Relaxed crystal structures

K3LaTe2O9 (P63/mmc), relaxed in r2SCAN:
{"group": "P6_3/mmc", "cell": {"a": 6.075, "c": 15.1}, "sites": [["K", "2b", 0, 0, 0.25], ["K", "4f", "1/3", "2/3", 0.1172], ["La", "2a", 0, 0, 0], ["Te", "4f", "1/3", "2/3", 0.6561], ["O", "6h", 0.5288, 0.0576, 0.25], ["O", "12k", 0.1794, 0.3588, 0.5946]]}
